Relaxed structures: Cs2InCl5

A uniaxial stress strained Cs2InCl5 along [100]. Positive strain is tensile. Indices refer to the conventional cell of the ordered crystal (P4/mmm). The atoms and the rest of the lattice relaxed, so that the only stress is the imposed one.

Cs2InCl5 (P4/mmm), relaxed in HSE06:
{"group": "P4/mmm", "cell": {"a": 7.572, "c": 5.208}, "sites": [["Cl", "1b", 0, 0, 0.5], ["Cl", "4j", 0.2324, 0.2324, 0], ["Cs", "2e", 0, 0.5, 0.5], ["In", "1a", 0, 0, 0]]}

Cs2InCl5 (P4/mmm), relaxed in PBEsol:
{"group": "P4/mmm", "cell": {"a": 7.352, "c": 5.152}, "sites": [["Cl", "1b", 0, 0, 0.5], ["Cl", "4j", 0.239, 0.239, 0], ["Cs", "2e", 0, 0.5, 0.5], ["In", "1a", 0, 0, 0]]}

Cs2InCl5 (P4/mmm), -1% uniaxial strain along [100], relaxed in HSE06:
{"group": "Pmmm", "cell": {"a": 5.215, "b": 7.498, "c": 7.577}, "sites": [["Cl", "1b", 0.5, 0, 0], ["Cl", "4u", 0, 0.2341, 0.2325], ["Cs", "1d", 0.5, 0, 0.5], ["Cs", "1f", 0.5, 0.5, 0], ["In", "1a", 0, 0, 0]]}

Cs2InCl5 (P4/mmm), -1% uniaxial strain along [100], relaxed in PBEsol:
{"group": "Pmmm", "cell": {"a": 5.158, "b": 7.278, "c": 7.357}, "sites": [["Cl", "1b", 0.5, 0, 0], ["Cl", "4u", 0, 0.2408, 0.2392], ["Cs", "1d", 0.5, 0, 0.5], ["Cs", "1f", 0.5, 0.5, 0], ["In", "1a", 0, 0, 0]]}

Cs2InCl5 (P4/mmm), -1% uniaxial strain along [100], relaxed in r2SCAN:
{"group": "Pmmm", "cell": {"a": 5.199, "b": 7.386, "c": 7.463}, "sites": [["Cl", "1b", 0.5, 0, 0], ["Cl", "4u", 0, 0.2381, 0.2366], ["Cs", "1d", 0.5, 0, 0.5], ["Cs", "1f", 0.5, 0.5, 0], ["In", "1a", 0, 0, 0]]}

Cs2InCl5 (P4/mmm), -0.5% uniaxial strain along [100], relaxed in HSE06:
{"group": "Pmmm", "cell": {"a": 5.211, "b": 7.536, "c": 7.574}, "sites": [["Cl", "1b", 0.5, 0, 0], ["Cl", "4u", 0, 0.2333, 0.2325], ["Cs", "1d", 0.5, 0, 0.5], ["Cs", "1f", 0.5, 0.5, 0], ["In", "1a", 0, 0, 0]]}

Cs2InCl5 (P4/mmm), -0.5% uniaxial strain along [100], relaxed in PBEsol:
{"group": "Pmmm", "cell": {"a": 5.155, "b": 7.315, "c": 7.354}, "sites": [["Cl", "1b", 0.5, 0, 0], ["Cl", "4u", 0, 0.2399, 0.2391], ["Cs", "1d", 0.5, 0, 0.5], ["Cs", "1f", 0.5, 0.5, 0], ["In", "1a", 0, 0, 0]]}

Cs2InCl5 (P4/mmm), -0.5% uniaxial strain along [100], relaxed in r2SCAN:
{"group": "Pmmm", "cell": {"a": 5.196, "b": 7.423, "c": 7.46}, "sites": [["Cl", "1b", 0.5, 0, 0], ["Cl", "4u", 0, 0.2372, 0.2365], ["Cs", "1d", 0.5, 0, 0.5], ["Cs", "1f", 0.5, 0.5, 0], ["In", "1a", 0, 0, 0]]}

Cs2InCl5 (P4/mmm), +0.5% uniaxial strain along [100], relaxed in HSE06:
{"group": "Pmmm", "cell": {"a": 5.204, "b": 7.569, "c": 7.611}, "sites": [["Cl", "1b", 0.5, 0, 0], ["Cl", "4u", 0, 0.2324, 0.2315], ["Cs", "1d", 0.5, 0, 0.5], ["Cs", "1f", 0.5, 0.5, 0], ["In", "1a", 0, 0, 0]]}

Cs2InCl5 (P4/mmm), +0.5% uniaxial strain along [100], relaxed in PBEsol:
{"group": "Pmmm", "cell": {"a": 5.148, "b": 7.349, "c": 7.388}, "sites": [["Cl", "1b", 0.5, 0, 0], ["Cl", "4u", 0, 0.2389, 0.2381], ["Cs", "1d", 0.5, 0, 0.5], ["Cs", "1f", 0.5, 0.5, 0], ["In", "1a", 0, 0, 0]]}

Cs2InCl5 (P4/mmm), +0.5% uniaxial strain along [100], relaxed in r2SCAN:
{"group": "Pmmm", "cell": {"a": 5.189, "b": 7.456, "c": 7.498}, "sites": [["Cl", "1b", 0.5, 0, 0], ["Cl", "4u", 0, 0.2363, 0.2355], ["Cs", "1d", 0.5, 0, 0.5], ["Cs", "1f", 0.5, 0.5, 0], ["In", "1a", 0, 0, 0]]}

Cs2InCl5 (P4/mmm), +1% uniaxial strain along [100], relaxed in HSE06:
{"group": "Pmmm", "cell": {"a": 5.201, "b": 7.567, "c": 7.649}, "sites": [["Cl", "1b", 0.5, 0, 0], ["Cl", "4u", 0, 0.2323, 0.2306], ["Cs", "1d", 0.5, 0, 0.5], ["Cs", "1f", 0.5, 0.5, 0], ["In", "1a", 0, 0, 0]]}

Cs2InCl5 (P4/mmm), +1% uniaxial strain along [100], relaxed in PBEsol:
{"group": "Pmmm", "cell": {"a": 5.145, "b": 7.347, "c": 7.425}, "sites": [["Cl", "1b", 0.5, 0, 0], ["Cl", "4u", 0, 0.2388, 0.2372], ["Cs", "1d", 0.5, 0, 0.5], ["Cs", "1f", 0.5, 0.5, 0], ["In", "1a", 0, 0, 0]]}

Cs2InCl5 (P4/mmm), +1% uniaxial strain along [100], relaxed in r2SCAN:
{"group": "Pmmm", "cell": {"a": 5.185, "b": 7.455, "c": 7.535}, "sites": [["Cl", "1b", 0.5, 0, 0], ["Cl", "4u", 0, 0.2362, 0.2346], ["Cs", "1d", 0.5, 0, 0.5], ["Cs", "1f", 0.5, 0.5, 0], ["In", "1a", 0, 0, 0]]}

Cs2InCl5 (P4/mmm), +1% uniaxial strain along [100], other dimensions held, relaxed in HSE06:
{"group": "Pmmm", "cell": {"a": 5.208, "b": 7.574, "c": 7.649}, "sites": [["Cl", "1b", 0.5, 0, 0], ["Cl", "4u", 0, 0.2321, 0.2306], ["Cs", "1d", 0.5, 0, 0.5], ["Cs", "1f", 0.5, 0.5, 0], ["In", "1a", 0, 0, 0]]}

Cs2InCl5 (P4/mmm), +1% uniaxial strain along [100], other dimensions held, relaxed in PBEsol:
{"group": "Pmmm", "cell": {"a": 5.152, "b": 7.352, "c": 7.425}, "sites": [["Cl", "1b", 0.5, 0, 0], ["Cl", "4u", 0, 0.2387, 0.2372], ["Cs", "1d", 0.5, 0, 0.5], ["Cs", "1f", 0.5, 0.5, 0], ["In", "1a", 0, 0, 0]]}

Cs2InCl5 (P4/mmm), +1% uniaxial strain along [100], other dimensions held, relaxed in r2SCAN:
{"group": "Pmmm", "cell": {"a": 5.192, "b": 7.46, "c": 7.535}, "sites": [["Cl", "1b", 0.5, 0, 0], ["Cl", "4u", 0, 0.236, 0.2345], ["Cs", "1d", 0.5, 0, 0.5], ["Cs", "1f", 0.5, 0.5, 0], ["In", "1a", 0, 0, 0]]}
